Relaxed structures: I-42d ZnSiAs2(100) on Fm-3m SrO(100)

2 cells of ZnSiAs2(100) on 9 of SrO(100), with [010] along [011]; the film is strained by +0.2% and −2.3% in the plane and +1.1% along its normal. The learned potential PET-MAD placed the film on the substrate, for up to three pairs of terminations. DFT then relaxed up to 6 Å on each side of the interface, with the rest of the substrate held and the rest of the film rigid, and the same atoms of each slab alone.

The interface (64 As, 63 O, 32 Si, 63 Sr and 32 Zn atoms), relaxed in r2SCAN+rVV10:
254
Lattice="10.9224 0 0 0 10.9224 0 0 0 56" pbc="T T F"
Sr 0 0 7.468
Sr 3.64 0 7.468
Sr 7.281 0 7.468
O 1.819 1.816 7.538
O 5.46 1.816 7.538
O 9.101 1.816 7.538
Sr 0 3.641 7.468
Sr 3.64 3.641 7.468
Sr 7.281 3.641 7.468
O 1.819 5.457 7.538
O 5.46 5.457 7.538
O 9.101 5.457 7.538
Sr 0 7.282 7.468
Sr 3.64 7.282 7.468
Sr 7.281 7.282 7.468
O 1.819 9.098 7.538
O 5.46 9.098 7.538
O 9.101 9.098 7.538
O 3.639 0.001 10.019
O 7.28 0.001 10.019
O 10.921 0.001 10.019
Sr 1.821 1.822 10.018
Sr 5.462 1.822 10.018
Sr 9.102 1.822 10.018
O 3.639 3.642 10.019
O 7.28 3.642 10.019
O 10.921 3.642 10.019
Sr 1.821 5.463 10.018
Sr 5.462 5.463 10.018
Sr 9.102 5.463 10.018
O 3.639 7.283 10.019
O 7.28 7.283 10.019
O 10.921 7.283 10.019
Sr 1.821 9.104 10.018
Sr 5.462 9.104 10.018
Sr 9.102 9.104 10.018
Sr 0 0 12.599
Sr 3.641 0 12.599
Sr 7.282 0 12.599
O 1.82 1.82 12.599
O 5.461 1.82 12.599
O 9.102 1.82 12.599
Sr 0 3.641 12.599
Sr 3.641 3.641 12.599
Sr 7.282 3.641 12.599
O 1.82 5.461 12.599
O 5.461 5.461 12.599
O 9.102 5.461 12.599
Sr 0 7.282 12.599
Sr 3.641 7.282 12.599
Sr 7.282 7.282 12.599
O 1.82 9.102 12.599
O 5.461 9.102 12.599
O 9.102 9.102 12.599
O 0 0 15.173
O 3.641 0 15.173
O 7.282 0 15.173
Sr 1.82 1.82 15.173
Sr 5.461 1.82 15.173
Sr 9.102 1.82 15.173
O 0 3.641 15.173
O 3.641 3.641 15.173
O 7.282 3.641 15.173
Sr 1.82 5.461 15.173
Sr 5.461 5.461 15.173
Sr 9.102 5.461 15.173
O 0 7.282 15.173
O 3.641 7.282 15.173
O 7.282 7.282 15.173
Sr 1.82 9.102 15.173
Sr 5.461 9.102 15.173
Sr 9.102 9.102 15.173
Sr 0 0 17.748
Sr 3.641 0 17.748
Sr 7.282 0 17.748
O 1.82 1.82 17.748
O 5.461 1.82 17.748
O 9.102 1.82 17.748
Sr 0 3.641 17.748
Sr 3.641 3.641 17.748
Sr 7.282 3.641 17.748
O 1.82 5.461 17.748
O 5.461 5.461 17.748
O 9.102 5.461 17.748
Sr 0 7.282 17.748
Sr 3.641 7.282 17.748
Sr 7.282 7.282 17.748
O 1.82 9.102 17.748
O 5.461 9.102 17.748
O 9.102 9.102 17.748
Sr 5.464 1.801 20.224
Sr 1.818 1.81 20.336
Sr 9.109 1.81 20.318
O 0.001 3.628 20.337
Sr 1.816 5.441 20.322
Sr 5.454 5.442 20.34
Sr 9.112 5.443 20.32
O 0.001 7.274 20.339
O 3.635 7.267 20.349
Sr 1.816 9.085 20.34
Sr 5.457 9.079 20.343
Sr 9.115 9.079 20.318
O 0.003 10.896 20.337
O 3.683 0.016 20.395
O 7.239 0.005 20.357
O 3.687 3.58 20.366
O 7.235 3.591 20.353
O 7.286 7.265 20.351
O 9.02 1.773 22.709
O 1.813 5.456 22.745
O 1.856 1.772 22.752
O 5.462 5.407 22.792
O 9.095 5.446 22.76
O 1.821 9.079 22.823
O 5.454 9.075 22.794
O 9.109 9.063 22.793
Sr -0.001 0.014 22.923
Sr 7.359 3.691 22.931
Sr 3.643 7.235 22.915
Sr 7.275 7.239 22.9
Sr 10.919 7.253 22.903
Sr 7.405 10.782 22.91
Sr 0.004 3.609 22.956
Sr 3.56 3.665 22.982
Sr 3.554 10.818 22.965
O 5.348 1.755 23.812
As 5.852 0.948 25.381
As 10.384 1.8 25.787
As 8.55 3.521 25.879
As 2.467 4.178 25.904
Zn 0.853 5.877 26.664
Zn 4.187 0.202 27.064
Si 6.707 2.465 27.053
Si 4.115 5.337 27.239
Si 1.086 2.728 27.271
Si 9.586 5.194 27.251
Zn 5.838 7.088 27.342
Zn 9.725 0.1 27.412
As 2.38 1.087 28.38
As 8.014 6.564 28.358
As 10.868 9.134 28.374
As 5.136 9.24 28.436
As 7.803 0.975 28.495
As 5.332 3.749 28.472
As 2.512 6.572 28.459
As 10.685 3.844 28.821
Si 9.314 7.978 29.77
Si 1.091 10.604 29.816
Zn 3.864 2.39 29.851
Zn 6.627 5.217 29.899
Si 3.726 7.978 29.879
Si 6.53 10.535 29.879
Zn 9.207 2.346 29.967
Zn 1.21 5.284 30.052
As 7.951 9.246 31.196
As 2.437 9.329 31.244
As 5.264 1.031 31.29
As 10.743 1.034 31.291
As 5.11 6.588 31.252
As 10.557 6.622 31.293
As 2.527 3.778 31.379
As 7.924 3.82 31.387
Si 1.11 2.436 32.701
Si 6.571 2.436 32.701
Si 3.841 5.186 32.702
Si 9.302 5.186 32.702
Zn 1.111 7.923 32.702
Zn 6.572 7.923 32.702
Zn 3.84 10.622 32.702
Zn 9.301 10.622 32.702
As 5.207 3.811 34.036
As 10.668 3.811 34.036
As 2.431 1.081 34.115
As 7.892 1.081 34.115
As 2.52 6.541 34.115
As 7.981 6.541 34.115
As 5.206 9.272 34.193
As 10.667 9.272 34.193
Zn 3.842 2.462 35.528
Zn 9.303 2.462 35.528
Zn 1.109 5.161 35.529
Zn 6.571 5.161 35.529
Si 3.841 7.897 35.528
Si 9.302 7.897 35.528
Si 1.111 10.647 35.528
Si 6.572 10.647 35.528
As 5.251 1.08 36.941
As 10.712 1.08 36.941
As 5.161 6.542 36.942
As 10.623 6.542 36.942
As 2.476 9.272 36.863
As 7.937 9.272 36.863
As 2.476 3.811 37.019
As 7.937 3.811 37.019
Si 1.11 2.436 38.354
Si 6.571 2.436 38.354
Si 3.841 5.186 38.355
Si 9.302 5.186 38.355
Zn 1.111 7.923 38.354
Zn 6.572 7.923 38.354
Zn 3.84 10.622 38.355
Zn 9.301 10.622 38.355
As 5.207 3.811 39.689
As 10.668 3.811 39.689
As 2.431 1.081 39.768
As 7.892 1.081 39.768
As 2.52 6.541 39.767
As 7.981 6.541 39.767
As 5.206 9.272 39.845
As 10.667 9.272 39.845
Zn 3.842 2.462 41.181
Zn 9.303 2.462 41.181
Zn 1.109 5.161 41.181
Zn 6.571 5.161 41.181
Si 3.841 7.897 41.18
Si 9.302 7.897 41.18
Si 1.111 10.647 41.181
Si 6.572 10.647 41.181
As 2.476 9.272 42.515
As 7.937 9.272 42.515
As 5.251 1.08 42.594
As 10.712 1.08 42.594
As 5.161 6.542 42.594
As 10.623 6.542 42.594
As 2.476 3.811 42.672
As 7.937 3.811 42.672
Zn 3.751 10.69 43.919
Zn 9.212 10.69 43.919
Si 3.866 5.136 44.026
Si 9.327 5.136 44.026
Zn 1.167 7.853 44.015
Zn 6.628 7.853 44.015
Si 1.147 2.458 44.056
Si 6.609 2.458 44.056
As 5.074 9.26 45.234
As 10.535 9.26 45.234
As 2.369 1.01 45.481
As 7.831 1.01 45.481
As 5.204 3.769 45.47
As 10.665 3.769 45.47
As 2.639 6.513 45.47
As 8.1 6.513 45.47
Zn 4.508 1.558 46.534
Zn 9.969 1.558 46.534
Zn 0.758 5.685 46.666
Zn 6.22 5.685 46.666
Si 0.723 10.694 46.687
Si 6.185 10.694 46.687
Si 3.789 8.103 46.823
Si 9.25 8.103 46.823
As 1.89 9.11 48.17
As 7.351 9.11 48.17
As 0.055 7.315 48.318
As 5.516 7.315 48.318

The strained slab of I-42d ZnSiAs2(100) alone (64 As, 32 Si and 32 Zn atoms), relaxed in r2SCAN+rVV10:
128
Lattice="10.9224 0 0 0 10.9224 0 0 0 35.84" pbc="T T F"
As 4.894 1.791 6.563
As 10.354 1.792 6.564
As 3.062 3.548 6.734
As 8.523 3.551 6.735
Si 1.155 2.555 8.082
Si 6.618 2.553 8.081
Zn 4.21 0.144 8.199
Zn 9.672 0.144 8.199
Si 4.21 5.154 8.2
Si 9.672 5.156 8.2
Zn 0.439 6.916 8.314
Zn 5.899 6.915 8.315
As 2.315 0.956 9.393
As 7.776 0.955 9.393
As 2.558 6.382 9.396
As 8.018 6.382 9.396
As 5.201 9.127 9.358
As 10.662 9.128 9.359
As 5.343 3.73 9.655
As 10.803 3.731 9.655
Zn 3.814 2.278 10.833
Zn 9.275 2.277 10.833
Si 3.762 7.859 10.78
Si 9.223 7.858 10.779
Si 1.083 10.481 10.809
Si 6.544 10.48 10.809
Zn 1.203 5.158 11.012
Zn 6.664 5.158 11.012
As 2.457 9.185 12.177
As 7.918 9.185 12.177
As 5.26 0.934 12.253
As 10.721 0.934 12.254
As 5.098 6.524 12.253
As 10.559 6.524 12.252
As 2.521 3.684 12.361
As 7.982 3.684 12.361
Si 1.115 2.334 13.672
Si 6.576 2.334 13.672
Si 3.846 5.084 13.673
Si 9.307 5.084 13.673
Zn 1.116 7.821 13.672
Zn 6.578 7.821 13.672
Zn 3.845 10.52 13.673
Zn 9.306 10.52 13.673
As 5.212 3.709 15.007
As 10.673 3.709 15.007
As 2.436 0.979 15.086
As 7.897 0.979 15.086
As 2.525 6.44 15.085
As 7.987 6.44 15.085
As 5.211 9.17 15.164
As 10.673 9.17 15.164
Zn 3.847 2.36 16.499
Zn 9.308 2.36 16.499
Zn 1.115 5.059 16.499
Zn 6.576 5.059 16.499
Si 3.846 7.795 16.498
Si 9.307 7.795 16.498
Si 1.116 10.545 16.499
Si 6.577 10.545 16.499
As 2.481 9.171 17.834
As 7.942 9.171 17.834
As 5.256 0.979 17.912
As 10.717 0.979 17.912
As 5.167 6.44 17.912
As 10.628 6.44 17.912
As 2.481 3.709 17.99
As 7.942 3.709 17.99
Si 1.115 2.334 19.325
Si 6.576 2.334 19.325
Si 3.846 5.084 19.325
Si 9.307 5.084 19.325
Zn 1.116 7.821 19.325
Zn 6.578 7.821 19.325
Zn 3.845 10.52 19.326
Zn 9.306 10.52 19.326
As 2.436 0.979 20.739
As 7.897 0.979 20.739
As 5.212 3.709 20.66
As 10.673 3.709 20.66
As 2.525 6.44 20.738
As 7.987 6.44 20.738
As 5.211 9.17 20.816
As 10.673 9.17 20.816
Zn 3.847 2.36 22.151
Zn 9.308 2.36 22.151
Zn 1.115 5.059 22.152
Zn 6.576 5.059 22.152
Si 3.846 7.795 22.151
Si 9.307 7.795 22.151
Si 1.116 10.545 22.152
Si 6.577 10.545 22.152
As 2.481 9.171 23.486
As 7.942 9.171 23.486
As 5.256 0.979 23.564
As 10.717 0.979 23.564
As 2.481 3.709 23.642
As 7.942 3.709 23.642
As 5.167 6.44 23.565
As 10.628 6.44 23.565
Zn 3.756 10.588 24.889
Zn 9.217 10.588 24.889
Si 1.153 2.356 25.027
Si 6.614 2.356 25.027
Si 3.871 5.035 24.996
Si 9.332 5.035 24.996
Zn 1.172 7.752 24.986
Zn 6.633 7.752 24.986
As 5.079 9.159 26.205
As 10.54 9.159 26.205
As 5.21 3.668 26.441
As 10.671 3.668 26.441
As 2.644 6.412 26.44
As 8.105 6.412 26.44
As 2.375 0.909 26.452
As 7.836 0.909 26.452
Zn 4.513 1.457 27.505
Zn 9.975 1.457 27.505
Zn 0.763 5.583 27.637
Zn 6.225 5.583 27.637
Si 0.729 10.593 27.658
Si 6.19 10.593 27.658
Si 3.794 8.002 27.794
Si 9.255 8.002 27.794
As 1.895 9.008 29.141
As 7.357 9.008 29.141
As 0.06 7.213 29.289
As 5.521 7.213 29.289
